Relaxed crystal structures

LuTaO4 (P2/c), relaxed in r2SCAN+U:
{"group": "P2/c", "cell": {"a": 5.054, "b": 5.426, "c": 5.232, "beta": 96.04}, "sites": [["Lu", "2e", 0, 0.2311, 0.25], ["Ta", "2f", 0.5, 0.6968, 0.25], ["O", "4g", 0.2476, 0.0832, 0.595], ["O", "4g", 0.2669, 0.4328, 0.999]]}
